Relaxed point defects in AuTaNb2O8 (C2/c)

Each is one defect in a periodic cell, named by the atoms that it adds and removes. Nearby atoms may have rearranged, and its site needn't be the most stable one. Unless it was free, the lattice is the bulk crystal's, which may come from another functional.

Ta in place of one O atom (Au8Nb16O63Ta9, charge +5), loosely relaxed in r2SCAN:
96
Lattice="-0.2001 5.8562 10.0765 -0.2001 -5.8562 10.0765 11.3404 2.9281 -4.5461" pbc="T T T"
O 10.164 3.552 -1.663
Ta 11.217 1.833 -0.726
O 7.925 0.493 0.03
O 9.941 5.042 0.812
O 10.113 2.233 0.866
Nb 8.569 0.999 1.743
Ta 11.062 3.879 1.727
O 1.025 -0.596 2.221
O 7.383 2.187 2.386
O 7.884 -0.652 2.547
O 7.909 5.346 2.557
Au 5.542 1.468 2.762
O 3.687 0.776 3.131
O 10.086 6.599 3.327
O 9.975 0.743 3.355
O 10.057 3.549 3.371
Nb 2.409 1.79 3.879
Nb 8.576 -1.129 4.229
Nb 8.54 4.781 4.248
Ta 11.162 7.791 4.246
Ta 11.156 1.854 4.284
O 1.107 -2.265 4.641
O 0.936 0.598 4.691
O 7.252 3.725 4.922
O 7.357 -2.241 4.961
O 7.858 0.541 5.041
O 7.866 6.475 5.046
Au 5.409 4.505 5.154
Au 5.503 -1.548 5.292
O 3.174 2.394 5.495
O 3.657 -0.832 5.672
O 9.92 -0.781 5.869
O 10.074 2.274 5.903
O 9.926 5.074 5.856
O 10.12 8.099 5.895
Nb 2.475 4.135 6.147
Nb 2.372 -1.88 6.371
Nb 8.545 1.05 6.712
Ta 11.062 -1.883 6.829
Nb 8.521 6.925 6.756
O 1.112 -3.721 7.166
O 0.911 -0.676 7.185
O 1.023 2.074 7.151
O 7.354 2.201 7.448
O 7.334 -3.648 7.487
O 7.755 -0.56 7.58
O 7.824 5.247 7.575
O 3.112 3.51 7.916
O 3.117 -2.367 8.018
O 3.638 6.57 8.137
Au 5.588 1.662 8.181
O 9.905 0.75 8.351
O 10.067 3.559 8.398
O 9.883 6.59 8.384
Nb 2.151 2.102 8.712
Nb 2.389 -4.055 8.829
O 3.81 0.966 8.862
Ta 11.064 1.889 9.221
Nb 8.314 -1.121 9.269
Nb 8.504 4.753 9.251
O 1.028 -2.179 9.742
O 0.864 0.669 9.656
O 1.084 3.602 9.671
O 0.938 -5.237 9.768
O 6.921 -2.021 9.933
O 7.352 3.538 9.973
O 7.694 0.605 10.132
Au 5.448 3.955 10.395
O 3.152 -3.495 10.531
Au 4.904 -1.348 10.566
O 2.876 2.177 10.691
O 3.641 4.72 10.726
Ta 4.438 1.181 10.794
O 10.05 2.243 10.903
O 9.855 5.056 10.894
Ta -0.222 1.042 11.298
Nb 2.356 -1.978 11.405
Nb 2.176 4.018 11.535
Nb 8.542 1.052 11.76
O 0.982 -3.659 12.214
O 0.934 -0.626 12.193
O 0.959 2.212 12.247
O 7.608 2.382 12.618
O 3.839 1.013 12.749
Au 5.734 1.854 12.994
O 2.994 -2.349 13.055
O 3.009 3.489 13.113
O 10.003 3.558 13.463
Nb 2.341 1.791 13.905
O 0.934 -2.162 14.728
O 0.842 0.648 14.712
O 3.365 -0.523 15.401
O 3.01 2.284 15.502
Ta -0.304 1.015 16.331
O 0.809 -0.67 17.25
Au 5.283 1.458 17.843

Ta in place of one O atom (Au8Nb16O63Ta9, charge +7), loosely relaxed in r2SCAN:
96
Lattice="-0.2001 5.8562 10.0765 -0.2001 -5.8562 10.0765 11.3404 2.9281 -4.5461" pbc="T T T"
O 10.373 3.799 -1.644
Ta 11.251 1.808 -0.772
O 7.292 3.438 -0.158
O 7.889 0.651 0.074
O 10.169 4.961 0.74
O 10.193 2.258 0.828
Nb 8.642 1.099 1.75
O 1.043 -0.595 2.159
O 7.971 2.643 2.511
O 7.886 5.348 2.46
O 7.849 -0.495 2.6
Au 6.073 2.028 2.628
O 1.666 2.188 2.628
O 4.362 1.107 2.921
O 9.99 6.599 3.183
O 10.033 0.719 3.382
O 10.161 3.548 3.517
Nb 3.059 0.958 4.131
Nb 8.469 4.722 4.147
Nb 8.515 -1.041 4.265
Ta 11.151 1.834 4.349
O 1.118 -2.167 4.701
O 0.959 0.667 4.666
O 7.205 -2.037 4.973
O 7.258 3.689 4.976
O 7.825 6.408 4.979
O 7.893 0.647 5.101
O 3.158 2.436 5.18
Au 5.36 -1.33 5.289
Au 5.442 4.466 5.3
O 3.457 -0.536 5.401
O 9.878 5.104 5.806
O 10.024 8.084 5.777
O 9.973 -0.789 5.921
O 10.13 2.263 5.965
Nb 2.482 4.038 6.287
Nb 2.503 -1.958 6.399
Ta 10.99 -2.228 6.535
Ta -0.129 0.853 6.503
Nb 8.402 6.772 6.728
Nb 8.574 1.033 6.788
O 1.108 2.098 7.125
O 1.156 -3.581 7.226
O 0.922 -0.696 7.213
O 7.509 -3.49 7.351
O 7.347 2.102 7.528
O 7.841 -0.634 7.599
O 7.675 5.21 7.626
Au 5.673 -4.266 7.699
Au 5.485 1.409 7.86
O 3.178 3.477 7.915
O 3.198 -2.299 8.07
O 3.642 0.622 8.136
O 9.842 6.653 8.334
O 9.95 3.674 8.351
O 10.127 0.705 8.497
Ta -0.153 4.744 8.618
Nb 2.469 1.816 8.792
Nb 2.526 -4.036 8.882
Nb 8.24 -1.178 9.323
Ta 11.024 2.433 9.349
Nb 8.337 4.847 9.357
O 0.985 3.681 9.64
O 0.942 -5.234 9.678
O 0.921 0.639 9.685
O 1.076 -2.177 9.805
O 7.77 0.522 10.087
O 7.321 3.534 10.061
Au 5.478 4.339 10.287
O 3.089 2.336 10.494
O 3.06 -3.595 10.628
Au 5.4 -1.642 10.638
O 3.614 5.102 10.562
O 9.909 2.43 10.94
O 9.806 5.188 10.948
O 3.58 -0.992 11.139
Ta -0.214 1.113 11.2
Nb 2.368 4.007 11.234
Nb 2.173 -2.028 11.432
Nb 8.337 1.195 11.787
Ta 10.981 4.129 11.934
O 0.943 2.178 12.224
O 0.862 -0.663 12.308
O 7.136 2.253 12.58
Au 5.294 1.511 12.908
O 3.019 3.654 13
O 3.465 0.728 13.203
O 9.926 3.596 13.482
Nb 2.362 2.005 13.8
Ta -0.039 -3.474 13.903
O 0.759 -2.006 14.816
O 0.78 0.816 14.793
O 3.041 2.408 15.578
O 3.416 -0.615 15.69
O 0.772 -0.574 17.203
O 3.64 0.868 18.227

Ta in place of one O atom (Au8Nb16O63Ta9, charge -1), loosely relaxed in r2SCAN:
96
Lattice="-0.2001 5.8562 10.0765 -0.2001 -5.8562 10.0765 11.3404 2.9281 -4.5461" pbc="T T T"
O 10.196 3.543 -1.663
O 7.489 3.6 -0.127
O 7.969 0.584 0.009
O 10.184 2.235 0.845
O 10.039 5.05 0.831
Nb 8.661 1.056 1.694
Ta 11.206 3.908 1.74
O 1.025 -0.625 2.137
O 7.437 2.192 2.393
O 7.907 -0.587 2.525
O 7.938 5.271 2.543
Au 5.567 1.522 2.722
O 3.722 0.793 3.079
O 10.043 6.597 3.338
O 9.989 0.757 3.363
O 10.092 3.547 3.356
Ta -0.069 -1.05 3.749
Nb 2.464 1.868 3.819
Nb 8.596 -1.046 4.213
Nb 8.6 4.758 4.214
Ta 11.154 7.802 4.238
Ta 11.163 1.887 4.33
O 1.118 -2.222 4.64
O 0.99 0.609 4.671
O 7.349 -2.149 4.924
O 7.371 3.647 4.94
O 7.865 6.44 5.019
O 7.847 0.591 5.058
Au 5.523 4.401 5.201
Au 5.501 -1.457 5.312
O 3.166 2.341 5.483
O 3.657 -0.743 5.707
O 9.932 -0.738 5.868
O 10.025 2.26 5.913
O 9.921 5.098 5.867
O 10.047 8.139 5.884
Nb 2.498 4.092 6.257
Nb 2.413 -1.879 6.371
Nb 8.546 6.912 6.707
Ta 11.096 -1.878 6.794
Nb 8.503 1.051 6.771
O 1.057 -3.672 7.183
O 0.928 -0.678 7.194
O 1.032 2.147 7.179
O 7.27 -3.734 7.407
O 7.226 2.08 7.529
O 7.806 -0.621 7.574
O 7.816 5.248 7.558
Au 5.423 7.255 7.742
O 3.186 3.49 7.912
O 3.145 -2.349 8.022
O 3.569 6.535 8.066
O 9.877 0.784 8.387
Au 5.497 1.417 8.396
O 9.991 3.584 8.402
O 9.879 6.62 8.374
Nb 2.4 -4.032 8.851
O 3.652 0.685 8.941
Nb 2.207 2.101 8.867
Nb 8.492 4.78 9.245
Nb 8.471 -1.112 9.278
O 0.882 -5.2 9.723
O 1.081 -2.124 9.734
O 0.783 0.637 9.676
O 1.01 3.699 9.697
O 7.271 3.652 9.96
O 7.753 0.547 10.126
Au 5.416 4.377 10.266
O 3.146 -3.561 10.487
O 3.591 5.175 10.583
Au 5.24 -1.71 10.709
O 3.002 2.297 10.683
Ta 3.94 0.513 10.908
O 9.98 2.272 10.914
O 9.827 5.084 10.901
Nb 2.528 -1.833 11.327
Ta -0.223 1.048 11.334
Nb 2.364 4.105 11.363
Nb 8.533 1.064 11.761
O 0.845 -0.602 12.216
O 0.904 -3.702 12.275
O 0.904 2.229 12.252
O 7.435 2.268 12.558
Au 5.531 1.63 12.782
O 3.57 0.862 12.854
O 3.062 3.562 13.042
O 2.961 -2.294 13.071
O 9.922 3.59 13.458
Ta -0.231 -1.025 13.795
Nb 2.277 1.982 13.871
O 0.901 -2.167 14.748
O 0.773 0.654 14.738
O 3.492 -0.658 15.538
O 2.979 2.313 15.56
Ta -0.306 1.029 16.34
O 0.726 -0.62 17.241

Ta in place of one O atom (Au8Nb16O63Ta9, charge -3), loosely relaxed in r2SCAN:
96
Lattice="-0.2001 5.8562 10.0765 -0.2001 -5.8562 10.0765 11.3404 2.9281 -4.5461" pbc="T T T"
O 10.18 3.553 -1.671
O 7.505 3.601 -0.122
O 8.004 0.559 -0.05
O 10.149 2.219 0.796
O 10.036 5.04 0.848
Nb 8.64 1.035 1.64
O 1.034 -0.587 2.131
O 7.395 2.156 2.345
O 7.854 -0.618 2.479
O 7.953 5.265 2.558
Au 5.525 1.509 2.692
O 3.675 0.808 3.072
O 9.921 0.657 3.293
O 10.011 3.458 3.302
O 10.059 6.58 3.357
Ta -0.055 -1.038 3.737
Nb 2.45 1.933 3.809
Nb 8.568 -1.053 4.163
Nb 8.643 4.72 4.223
Ta 11.103 1.76 4.312
Ta 11.147 7.807 4.261
O 1.125 -2.201 4.644
O 0.96 0.619 4.663
O 7.304 -2.128 4.904
O 7.38 3.636 4.931
O 7.827 0.581 5.038
O 7.906 6.415 5.017
Au 5.47 -1.427 5.34
Au 5.533 4.346 5.285
O 3.114 2.298 5.541
O 3.696 5.059 5.635
O 3.641 -0.679 5.747
O 10.021 5.032 5.806
O 9.905 -0.739 5.851
O 10.016 2.205 5.886
O 10.034 8.148 5.893
Ta -0.125 0.945 6.305
Nb 2.428 -1.88 6.37
Nb 2.463 3.953 6.407
Nb 8.498 1.043 6.746
Nb 8.557 6.897 6.711
Ta 11.085 -1.864 6.793
O 0.852 -0.774 7.12
O 1.05 -3.691 7.205
O 1.005 2.095 7.234
O 7.288 -3.726 7.395
O 7.215 2.096 7.47
O 7.87 5.221 7.507
O 7.808 -0.612 7.585
Au 5.446 7.252 7.745
O 3.129 -2.325 8.049
O 3.082 3.476 8.063
Au 5.427 1.486 8.22
O 9.864 0.823 8.392
O 10.11 3.656 8.415
O 9.896 6.623 8.354
Nb 2.398 -4.006 8.88
O 3.648 0.755 8.884
Nb 2.006 1.989 9.149
Nb 8.59 4.741 9.188
Nb 8.483 -1.112 9.288
O 0.722 0.454 9.413
O 0.866 -5.171 9.72
O 1.052 -2.209 9.731
O 1.063 3.824 9.752
O 7.324 3.658 9.908
O 7.746 0.55 10.139
Au 5.495 4.47 10.248
O 3.175 -3.507 10.496
O 3.26 2.541 10.653
O 3.676 5.266 10.669
Au 5.277 -1.633 10.838
Ta 3.852 0.552 10.834
O 9.968 2.272 10.913
O 9.845 5.072 10.904
Ta 0.013 1.031 11.19
Nb 2.514 -1.778 11.301
Nb 2.461 4.158 11.447
Nb 8.535 1.04 11.77
O 0.847 -0.618 12.172
O 0.871 -3.684 12.284
O 0.988 2.309 12.311
O 7.391 2.215 12.56
O 3.518 0.911 12.809
Au 5.483 1.615 12.782
O 2.937 -2.273 13.077
O 3.141 3.655 13.129
O 9.903 3.572 13.463
Ta -0.235 -0.984 13.787
Nb 2.251 2.025 13.856
O 0.878 -2.136 14.759
O 0.796 0.661 14.762
O 2.966 2.33 15.585
Ta -0.294 1.015 16.348
O 0.721 -0.64 17.26
O 3.389 0.719 18.18

Ta in place of one O atom (Au8Nb16O63Ta9, charge +2, atomic moments summing to 0.9 μB), loosely relaxed in r2SCAN:
96
Lattice="-0.2001 5.8562 10.0765 -0.2001 -5.8562 10.0765 11.3404 2.9281 -4.5461" pbc="T T T"
O 7.479 2.129 -2.649
O 10.192 3.532 -1.672
Ta 11.245 1.854 -0.76
O 7.971 0.574 0.026
O 10.018 5.062 0.816
O 10.176 2.237 0.86
Nb 8.627 1.048 1.726
Ta 11.158 3.915 1.736
O 1.044 -0.628 2.177
O 7.445 2.238 2.395
O 7.903 -0.595 2.539
O 7.925 5.317 2.535
Au 5.574 1.573 2.714
O 3.719 0.878 3.066
O 10.048 6.619 3.327
O 9.989 0.762 3.369
O 10.076 3.56 3.353
Nb 2.412 1.867 3.816
Nb 8.591 -1.069 4.225
Nb 8.568 4.775 4.217
Ta 11.151 1.892 4.328
O 1.128 -2.251 4.628
O 0.977 0.606 4.675
O 7.361 -2.188 4.93
O 7.309 3.697 4.929
O 7.862 6.464 5.018
O 7.841 0.577 5.06
Au 5.467 4.478 5.179
Au 5.503 -1.513 5.283
O 3.166 2.399 5.446
O 3.656 -0.808 5.669
O 9.927 -0.749 5.867
O 10.021 2.28 5.911
O 9.906 5.1 5.861
O 10.096 8.109 5.881
Nb 2.497 4.127 6.216
Nb 2.375 -1.861 6.379
Nb 8.536 6.91 6.714
Ta 11.085 -1.88 6.79
Nb 8.488 1.059 6.759
Ta 11.109 3.987 6.775
O 1.089 -3.684 7.17
O 0.93 -0.654 7.202
O 1.02 2.145 7.168
O 7.217 2.092 7.525
O 7.789 -0.611 7.574
O 7.823 5.252 7.566
Au 5.436 7.259 7.783
O 3.188 3.492 7.871
O 3.142 -2.358 8
O 3.59 6.52 8.14
O 9.874 0.769 8.371
Au 5.493 1.467 8.413
O 10.018 3.58 8.412
O 9.891 6.608 8.375
Nb 2.232 2.04 8.754
Ta -0.163 4.843 8.792
Nb 2.405 -4.033 8.855
O 3.666 0.629 8.937
Nb 8.45 -1.119 9.262
Nb 8.498 4.785 9.253
O 0.904 -5.217 9.733
O 1.072 -2.112 9.742
O 0.786 0.663 9.68
O 1.069 3.645 9.67
O 7.214 -2.185 9.971
O 7.324 3.603 9.954
O 7.745 0.567 10.11
Au 5.451 4.235 10.285
O 3.139 -3.504 10.496
O 2.965 2.225 10.667
O 3.604 4.916 10.676
Au 5.213 -1.685 10.752
Ta 4.114 0.639 10.882
O 10.013 2.272 10.908
O 9.851 5.082 10.905
Nb 2.498 -1.793 11.318
Nb 2.25 4.028 11.453
Nb 8.525 1.073 11.745
O 0.858 -0.585 12.203
O 0.91 -3.693 12.251
O 0.935 2.222 12.253
O 7.447 2.309 12.544
O 3.665 0.867 12.845
Au 5.567 1.746 12.896
O 2.933 -2.253 13.021
O 3.036 3.486 13.077
O 9.953 3.578 13.459
Ta -0.263 -1.027 13.767
Nb 2.284 1.85 13.915
O 0.916 -2.142 14.729
O 0.817 0.67 14.726
O 3.43 -0.56 15.488
O 2.996 2.303 15.517
Ta -0.319 1.03 16.36
O 0.76 -0.633 17.25

Ta in place of one O atom (Au8Nb16O63Ta9, charge +4, atomic moments summing to 0.8 μB), loosely relaxed in r2SCAN:
96
Lattice="-0.2001 5.8562 10.0765 -0.2001 -5.8562 10.0765 11.3404 2.9281 -4.5461" pbc="T T T"
O 7.497 2.161 -2.621
O 10.181 3.542 -1.666
Ta 11.232 1.842 -0.746
O 7.957 0.548 0.027
O 9.99 5.052 0.812
O 10.153 2.236 0.866
Nb 8.598 1.024 1.737
Ta 11.109 3.89 1.728
O 1.038 -0.603 2.204
O 7.423 2.224 2.391
O 7.899 -0.622 2.546
O 7.919 5.326 2.54
Au 5.568 1.529 2.736
O 3.71 0.849 3.109
O 10.064 6.608 3.326
O 9.99 0.749 3.368
O 10.077 3.557 3.367
Nb 2.403 1.833 3.845
Nb 8.584 -1.093 4.234
Nb 8.55 4.78 4.233
Ta 11.155 7.782 4.248
Ta 11.151 1.879 4.301
O 1.124 -2.261 4.628
O 0.964 0.603 4.686
O 7.369 -2.223 4.94
O 7.281 3.712 4.933
O 7.863 6.469 5.028
O 7.847 0.565 5.053
Au 5.438 4.486 5.181
Au 5.511 -1.545 5.283
O 3.166 2.403 5.481
O 3.665 -0.836 5.673
O 9.927 -0.758 5.871
O 10.05 2.289 5.906
O 9.922 5.091 5.855
O 10.109 8.102 5.891
Nb 2.472 4.118 6.179
Nb 2.376 -1.877 6.376
Nb 8.514 1.062 6.737
Nb 8.525 6.917 6.734
Ta 11.081 -1.873 6.81
Ta 11.109 3.985 6.77
O 1.101 -3.715 7.173
O 0.927 -0.665 7.196
O 1.029 2.104 7.167
O 7.273 2.131 7.51
O 7.776 -0.589 7.571
O 7.826 5.248 7.565
Au 5.453 7.278 7.789
O 3.144 3.479 7.929
O 3.129 -2.37 8.015
O 3.609 6.532 8.151
Au 5.522 1.558 8.319
O 9.889 0.757 8.362
O 10.044 3.569 8.407
O 9.891 6.601 8.376
Nb 2.175 2.085 8.746
Nb 2.395 -4.047 8.841
O 3.701 0.783 8.88
Nb 8.397 -1.123 9.253
Nb 8.495 4.775 9.253
O 0.914 -5.222 9.749
O 0.848 0.697 9.669
O 1.086 3.626 9.666
O 1.059 -2.117 9.75
O 7.085 -2.117 9.952
O 7.328 3.587 9.957
O 7.731 0.579 10.11
Au 5.447 4.156 10.335
O 3.12 -3.501 10.534
Au 5.099 -1.576 10.622
O 2.947 2.253 10.652
O 3.616 4.88 10.715
Ta 4.235 0.833 10.839
O 10.038 2.255 10.905
O 9.856 5.071 10.902
Nb 2.451 -1.868 11.352
Nb 2.23 4.049 11.5
Nb 8.528 1.059 11.744
O 0.945 -3.668 12.24
O 0.9 -0.603 12.197
O 0.953 2.22 12.239
O 7.49 2.33 12.554
O 3.712 0.901 12.786
Au 5.613 1.786 12.91
O 2.97 -2.293 13.031
O 3.04 3.482 13.092
O 9.976 3.558 13.458
Ta -0.27 -1.032 13.759
Nb 2.297 1.829 13.909
O 0.932 -2.147 14.73
O 0.827 0.659 14.717
O 3.389 -0.558 15.461
O 3 2.285 15.509
Ta -0.317 1.018 16.341
O 0.798 -0.67 17.256

Ta in place of one O atom (Au8Nb16O63Ta9, charge +6, atomic moments summing to 0.8 μB), loosely relaxed in r2SCAN:
96
Lattice="-0.2001 5.8562 10.0765 -0.2001 -5.8562 10.0765 11.3404 2.9281 -4.5461" pbc="T T T"
O 10.365 3.761 -1.63
Ta 11.231 1.772 -0.785
O 7.24 3.46 -0.205
O 7.896 0.676 0.073
O 10.018 4.908 0.718
O 10.21 2.23 0.824
Nb 8.657 1.126 1.747
O 1.007 -0.613 2.136
O 8.024 2.705 2.506
O 7.841 -0.463 2.591
Au 6.138 2.062 2.682
O 1.763 2.188 2.716
O 4.447 1.118 2.983
O 10.007 6.591 3.16
O 10.034 0.736 3.377
O 10.21 3.574 3.491
Ta 0.176 2.31 3.922
Nb 3.088 0.955 4.126
Nb 8.502 4.677 4.094
Nb 8.52 -1.047 4.238
O 0.982 0.567 4.639
O 1.103 -2.211 4.685
O 7.823 6.369 4.945
O 7.215 -2.023 4.987
O 7.312 3.656 4.977
O 7.906 0.639 5.089
O 3.149 2.389 5.232
Au 5.473 4.411 5.223
Au 5.364 -1.338 5.291
O 3.457 -0.56 5.396
O 9.877 5.088 5.781
O 9.975 8.077 5.76
O 9.959 -0.785 5.92
O 10.142 2.267 5.946
Nb 2.468 4.038 6.28
Nb 2.488 -1.96 6.398
Ta -0.08 0.9 6.43
Ta 10.93 -2.247 6.552
Nb 8.371 6.749 6.688
Nb 8.603 1.02 6.774
O 1.139 2.128 7.138
O 1.128 -3.581 7.217
O 0.949 -0.69 7.2
O 7.401 -3.56 7.29
O 7.355 2.071 7.51
O 7.871 -0.634 7.601
O 7.659 5.191 7.611
Au 5.489 1.404 7.861
O 3.194 3.498 7.908
O 3.193 -2.319 8.061
O 3.647 0.619 8.153
O 9.807 6.639 8.313
O 9.946 3.686 8.355
O 10.104 0.717 8.552
Ta -0.159 4.755 8.611
Nb 2.484 1.837 8.79
Nb 2.473 -4.042 8.868
Ta -0.165 -1.064 8.856
Ta 10.979 2.367 9.312
Nb 8.337 4.867 9.34
Nb 8.194 -1.12 9.365
O 0.98 3.703 9.637
O 0.903 -5.227 9.699
O 0.938 0.664 9.683
O 1.087 -2.147 9.801
O 7.316 3.559 10.045
O 7.685 0.588 10.098
Au 5.477 4.355 10.325
O 3.091 2.356 10.496
O 3.036 -3.624 10.607
O 3.617 5.111 10.62
Au 5.395 -1.689 10.758
O 9.792 5.197 10.943
O 9.904 2.431 10.952
Ta -0.217 1.105 11.19
Nb 2.353 4.01 11.256
Nb 2.129 -2.115 11.499
O 3.622 -1.157 11.528
Nb 8.336 1.217 11.791
Ta 10.976 4.116 11.893
O 0.932 2.19 12.205
O 0.853 -0.649 12.294
O 7.652 -0.466 12.54
O 7.326 2.449 12.625
Au 5.471 1.712 12.843
O 2.961 3.684 13.03
O 3.627 1.004 13.144
O 9.941 3.607 13.474
Nb 2.308 1.996 13.814
O 0.758 -1.988 14.823
O 0.765 0.788 14.78
O 3.426 -0.703 15.566
O 3.021 2.396 15.58
O 0.782 -0.568 17.209
Au 5.375 1.51 17.731
O 3.538 0.803 18.194

Ta in place of one O atom (Au8Nb16O63Ta9, charge -2, atomic moments summing to 0.9 μB), loosely relaxed in r2SCAN:
96
Lattice="-0.2001 5.8562 10.0765 -0.2001 -5.8562 10.0765 11.3404 2.9281 -4.5461" pbc="T T T"
O 10.18 3.551 -1.677
O 7.481 3.618 -0.124
O 8.009 0.562 -0.047
O 10.147 2.224 0.798
O 10.032 5.039 0.851
Nb 8.641 1.03 1.645
Ta 11.204 3.875 1.767
O 1.034 -0.581 2.15
O 7.398 2.152 2.343
O 7.855 -0.623 2.484
O 7.951 5.264 2.559
Au 5.528 1.519 2.7
O 3.671 0.849 3.088
O 9.926 0.656 3.297
O 10.012 3.454 3.308
O 10.061 6.578 3.357
Ta -0.069 -1.046 3.743
Nb 2.411 1.921 3.828
Nb 8.568 -1.064 4.162
Nb 8.634 4.717 4.225
Ta 11.103 1.758 4.316
Ta 11.146 7.798 4.265
O 1.12 -2.194 4.648
O 0.956 0.623 4.662
O 7.3 -2.128 4.905
O 7.379 3.631 4.936
O 7.831 0.572 5.039
O 7.902 6.419 5.016
Au 5.468 -1.42 5.34
Au 5.534 4.344 5.295
O 3.126 2.308 5.512
O 3.697 5.06 5.64
O 3.636 -0.673 5.746
O 9.909 -0.745 5.849
O 10.013 5.03 5.808
O 10.019 2.2 5.889
O 10.042 8.143 5.893
Nb 2.43 -1.876 6.372
Nb 2.458 3.968 6.41
Nb 8.5 1.042 6.744
Nb 8.55 6.893 6.709
Ta 11.083 -1.864 6.792
O 0.854 -0.773 7.128
O 1.051 -3.698 7.215
O 1.01 2.089 7.231
O 7.285 -3.728 7.393
O 7.23 2.103 7.472
O 7.864 5.224 7.508
O 7.813 -0.618 7.583
Au 5.445 7.254 7.749
O 3.091 3.462 8.049
O 3.128 -2.331 8.051
Au 5.452 1.475 8.217
O 9.865 0.815 8.39
O 10.11 3.651 8.416
O 9.895 6.617 8.352
Nb 2.398 -4.014 8.878
O 3.673 0.748 8.873
Nb 2.018 1.976 9.141
Nb 8.587 4.74 9.189
Nb 8.477 -1.112 9.287
O 0.718 0.46 9.423
O 0.869 -5.175 9.727
O 1.067 -2.193 9.746
O 1.071 3.814 9.743
O 7.318 3.667 9.909
O 7.745 0.551 10.136
Au 5.493 4.483 10.25
O 3.163 -3.528 10.509
O 3.257 2.562 10.653
O 3.67 5.274 10.671
Au 5.236 -1.639 10.783
Ta 3.882 0.606 10.815
O 9.974 2.265 10.914
O 9.847 5.072 10.907
Ta 0.001 1.034 11.198
Nb 2.522 -1.805 11.316
Nb 2.458 4.173 11.458
Nb 8.534 1.037 11.768
O 0.853 -0.615 12.17
O 0.87 -3.672 12.277
O 0.988 2.316 12.302
O 7.391 2.213 12.556
O 3.531 0.892 12.781
Au 5.482 1.619 12.771
O 2.935 -2.256 13.074
O 3.157 3.672 13.113
O 9.908 3.561 13.46
Ta -0.236 -0.991 13.784
Nb 2.238 2.024 13.856
O 0.882 -2.151 14.753
O 0.796 0.632 14.771
O 2.962 2.347 15.583
Ta -0.291 1.013 16.344
O 0.727 -0.643 17.269
O 3.389 0.715 18.185

Ta in place of one Au atom (Au7Nb16O64Ta9, charge +4), loosely relaxed in r2SCAN:
96
Lattice="-0.2001 5.8562 10.0765 -0.2001 -5.8562 10.0765 11.3404 2.9281 -4.5461" pbc="T T T"
O 10.158 3.569 -1.701
Ta 11.263 1.863 -0.761
O 7.984 0.584 0.02
O 10.113 2.296 0.83
O 9.852 5.141 0.879
Nb 8.627 1.054 1.716
Ta 11.139 3.96 1.766
O 1.015 -0.632 2.161
O 7.384 2.223 2.355
O 7.923 -0.602 2.532
O 7.634 5.071 2.545
Au 5.556 1.471 2.743
O 3.691 0.819 3.092
O 9.914 6.562 3.312
O 10.004 0.757 3.375
O 10.048 3.575 3.384
Nb 2.402 1.825 3.829
Nb 8.594 -1.094 4.216
Nb 8.565 4.729 4.343
Ta 11.147 7.745 4.253
O 1.093 -2.187 4.688
O 0.886 0.667 4.662
O 7.328 -2.192 4.873
O 7.864 6.409 5.028
O 7.843 0.579 5.051
O 7.365 3.618 5.054
Au 5.49 -1.442 5.231
Au 5.509 4.36 5.391
O 3.126 2.353 5.472
O 3.645 -0.702 5.586
O 9.912 -0.752 5.908
O 10.072 2.263 5.894
O 9.916 5.056 5.857
O 10.043 8.134 5.857
Nb 2.453 -1.825 6.321
Nb 2.431 4.022 6.302
Nb 8.556 1.101 6.681
Nb 8.522 6.933 6.754
O 1.067 -3.684 7.229
O 0.892 -0.617 7.16
O 0.986 2.155 7.185
O 7.256 2.088 7.425
O 7.384 -3.58 7.481
O 7.757 -0.613 7.583
O 7.821 5.277 7.565
Au 5.532 -4.348 7.751
Au 5.397 1.429 7.801
O 3.137 -2.302 8.015
O 3.087 3.536 7.993
O 3.574 0.674 8.214
O 10.015 3.522 8.383
O 9.878 6.637 8.36
O 9.74 0.682 8.545
Nb 2.421 -3.946 8.837
Ta -0.136 -1.051 8.817
Nb 2.383 1.888 8.823
Nb 8.561 -1.141 9.102
Nb 8.497 4.777 9.261
O 0.886 -5.204 9.663
O 1.127 -2.083 9.749
O 0.876 0.659 9.696
O 0.971 3.714 9.72
O 7.274 3.653 9.948
O 7.104 -2.09 10.024
O 7.354 0.415 10.251
Au 5.42 4.369 10.301
O 3.028 2.322 10.534
O 3.135 -3.454 10.585
O 3.574 5.089 10.668
O 4.353 -0.997 10.949
O 9.91 2.3 10.875
O 9.855 5.084 10.896
Ta 6.256 -0.862 11.151
Ta -0.185 -4.83 11.272
Nb 2.609 -1.799 11.339
Ta -0.201 1.031 11.319
Nb 2.341 3.993 11.381
Nb 8.677 1.105 11.741
O 0.901 -3.689 12.246
O 0.869 -0.688 12.18
O 0.935 2.156 12.265
O 7.281 2.015 12.424
Au 5.4 1.447 12.76
O 2.958 -2.301 13.039
O 3.548 0.78 13.107
O 3.025 3.496 13.069
O 9.898 3.55 13.415
Ta -0.236 -1.046 13.741
Nb 2.295 1.852 13.898
O 0.852 -2.168 14.747
O 0.77 0.598 14.733
O 2.961 2.349 15.573
O 3.466 -0.712 15.695
Ta -0.294 1.059 16.366
O 0.674 -0.67 17.231
O 3.473 0.839 18.22
